Relaxed surfaces of ZnNi4B4 (Immm)

Miller indices refer to the conventional cell with roughly a = 3.0 Å, b = 2.9 Å, c = 18.0 Å. A slab's termination, or an adsorbate's site, needn't be the most stable one. Unless it was free, the lattice is the bulk crystal's, which may come from another functional.

A (001) slab (4 B, 4 Ni and 1 Zn atoms), relaxed in RPBE with the first 5 atoms held:
9
Lattice="2.9127 0 0 0 2.9998 0 0 0 21.5887" pbc="T T F"
Ni 0 0 5.846
B 1.456 1.5 6.286
B 1.456 0 7.306
Ni 0 1.5 7.956
Ni 1.456 0 9.458
B 0 1.5 10.096
B 0 0 11.042
Ni 1.456 1.5 11.687
Zn 0 0 13.389

A (001) slab with H added as an adsorbate (16 B, 1 H, 16 Ni and 4 Zn atoms), relaxed in RPBE with the first 20 atoms held:
37
Lattice="0 5.9995 0 -5.8254 -2.9998 0 0 0 21.5887" pbc="T T F"
Ni -2.913 0 5.846
Ni 0 0 5.846
Ni -2.913 3 5.846
Ni 0 3 5.846
B -4.369 -1.5 6.286
B -4.369 1.5 6.286
B -1.456 1.5 6.286
B -1.456 4.5 6.286
B -4.369 0 7.306
B -1.456 0 7.306
B -4.369 3 7.306
B -1.456 3 7.306
Ni -2.913 -1.5 7.956
Ni -2.913 1.5 7.956
Ni 0 1.5 7.956
Ni 0 4.5 7.956
Ni -4.369 0 9.458
Ni -1.456 0 9.458
Ni -4.369 3 9.458
Ni -1.456 3 9.458
B -2.888 1.51 10.094
B -0.025 1.49 10.094
B -2.888 4.49 10.094
B -0.025 4.51 10.094
B -2.891 0 11.015
B -0.021 3 11.015
B -5.816 3 11.076
B -2.922 3 11.076
Ni -4.369 -1.478 11.605
Ni -4.369 1.478 11.605
Ni -1.456 1.5 11.762
Ni -1.456 4.5 11.762
Zn -5.752 0 13.379
Zn -2.986 0 13.379
Zn -5.779 3 13.406
Zn -2.959 3 13.406
H -4.369 3 14.479

A (001) slab with H added as an adsorbate (16 B, 1 H, 16 Ni and 4 Zn atoms), relaxed in RPBE with the first 20 atoms held:
37
Lattice="0 5.9995 0 -5.8254 -2.9998 0 0 0 21.5887" pbc="T T F"
Ni -2.913 0 5.846
Ni 0 0 5.846
Ni -2.913 3 5.846
Ni 0 3 5.846
B -4.369 -1.5 6.286
B -4.369 1.5 6.286
B -1.456 1.5 6.286
B -1.456 4.5 6.286
B -4.369 0 7.306
B -1.456 0 7.306
B -4.369 3 7.306
B -1.456 3 7.306
Ni -2.913 -1.5 7.956
Ni -2.913 1.5 7.956
Ni 0 1.5 7.956
Ni 0 4.5 7.956
Ni -4.369 0 9.458
Ni -1.456 0 9.458
Ni -4.369 3 9.458
Ni -1.456 3 9.458
B -2.913 -1.5 10.079
B -2.913 1.5 10.079
B 0 1.492 10.104
B 0 4.508 10.104
B -2.912 0 11.025
B -2.913 3 11.025
B 0 3 11.028
B 0 0 11.113
Ni -4.348 -1.527 11.675
Ni -4.348 1.527 11.675
Ni -1.478 1.473 11.675
Ni -1.478 4.527 11.675
Zn -3.085 0 13.373
Zn 0 0 13.413
Zn -2.74 3 13.373
Zn 0 3 13.376
H 0 0 14.966

A (001) slab with H added as an adsorbate (16 B, 1 H, 16 Ni and 4 Zn atoms), relaxed in RPBE with the first 20 atoms held:
37
Lattice="0 5.9995 0 -5.8254 -2.9998 0 0 0 21.5887" pbc="T T F"
Zn -2.913 0 5.691
Zn 0 0 5.691
Zn -2.913 3 5.691
Zn 0 3 5.691
Ni -4.369 -1.5 7.399
Ni -4.369 1.5 7.399
Ni -1.456 1.5 7.399
Ni -1.456 4.5 7.399
B -2.913 0 8.031
B 0 0 8.031
B -2.913 3 8.031
B 0 3 8.031
B -2.913 -1.5 8.998
B -2.913 1.5 8.998
B 0 1.5 8.998
B 0 4.5 8.998
Ni -4.369 0 9.631
Ni -1.456 0 9.631
Ni -4.369 3 9.631
Ni -1.456 3 9.631
Ni -0.003 1.5 11.111
Ni -2.911 4.5 11.11
Ni -2.91 1.5 11.159
Ni -0.004 4.5 11.156
B -4.374 0.003 11.817
B -1.454 0.001 11.758
B -4.374 2.997 11.817
B -1.454 2.999 11.758
B -4.371 -1.5 12.771
B -4.381 1.5 12.812
B -1.468 1.5 12.81
B -1.444 4.5 12.799
Ni -2.848 -0.063 13.264
Ni -0.067 0.062 13.275
Ni -0.067 2.938 13.275
Ni -2.848 3.063 13.264
H -4.494 1.5 14.08

A (001) slab with S added as an adsorbate (16 B, 16 Ni, 1 S and 4 Zn atoms), relaxed in RPBE with the first 20 atoms held:
37
Lattice="0 5.9995 0 -5.8254 -2.9998 0 0 0 21.5887" pbc="T T F"
Ni -2.913 0 5.846
Ni 0 0 5.846
Ni -2.913 3 5.846
Ni 0 3 5.846
B -4.369 -1.5 6.286
B -4.369 1.5 6.286
B -1.456 1.5 6.286
B -1.456 4.5 6.286
B -4.369 0 7.306
B -1.456 0 7.306
B -4.369 3 7.306
B -1.456 3 7.306
Ni -2.913 -1.5 7.956
Ni -2.913 1.5 7.956
Ni 0 1.5 7.956
Ni 0 4.5 7.956
Ni -4.369 0 9.458
Ni -1.456 0 9.458
Ni -4.369 3 9.458
Ni -1.456 3 9.458
B -2.903 1.5 10.101
B -0.031 1.5 10.084
B -2.882 4.5 10.084
B -0.01 4.5 10.102
B -5.816 -0.003 11.045
B -2.923 -0.003 11.045
B -5.815 3.002 11.045
B -2.923 3.002 11.045
Ni -4.369 -1.5 11.558
Ni -4.369 1.499 11.695
Ni -1.462 1.5 11.749
Ni -1.452 4.5 11.749
Zn -2.91 0.013 13.387
Zn -2.909 2.987 13.387
Zn -0.003 3.013 13.387
Zn -0.003 5.986 13.387
S -4.369 -1.502 14.762

A (001) slab with S added as an adsorbate (16 B, 16 Ni, 1 S and 4 Zn atoms), relaxed in RPBE with the first 20 atoms held:
37
Lattice="0 5.9995 0 -5.8254 -2.9998 0 0 0 21.5887" pbc="T T F"
Ni -2.913 0 5.846
Ni 0 0 5.846
Ni -2.913 3 5.846
Ni 0 3 5.846
B -4.369 -1.5 6.286
B -4.369 1.5 6.286
B -1.456 1.5 6.286
B -1.456 4.5 6.286
B -4.369 0 7.306
B -1.456 0 7.306
B -4.369 3 7.306
B -1.456 3 7.306
Ni -2.913 -1.5 7.956
Ni -2.913 1.5 7.956
Ni 0 1.5 7.956
Ni 0 4.5 7.956
Ni -4.369 0 9.458
Ni -1.456 0 9.458
Ni -4.369 3 9.458
Ni -1.456 3 9.458
B -5.809 -1.515 10.09
B -2.929 -1.485 10.09
B -5.809 1.515 10.09
B -2.929 1.485 10.09
B -5.811 0 10.999
B -2.927 3 10.999
B -2.897 0 11.083
B -0.016 0 11.083
Ni -1.456 1.536 11.621
Ni -1.456 4.463 11.621
Ni -4.369 -1.5 11.735
Ni -4.369 1.5 11.735
Zn -2.858 3 13.343
Zn -0.055 3 13.343
Zn -3.002 0 13.433
Zn -5.736 3 13.433
S -1.456 0 15.1
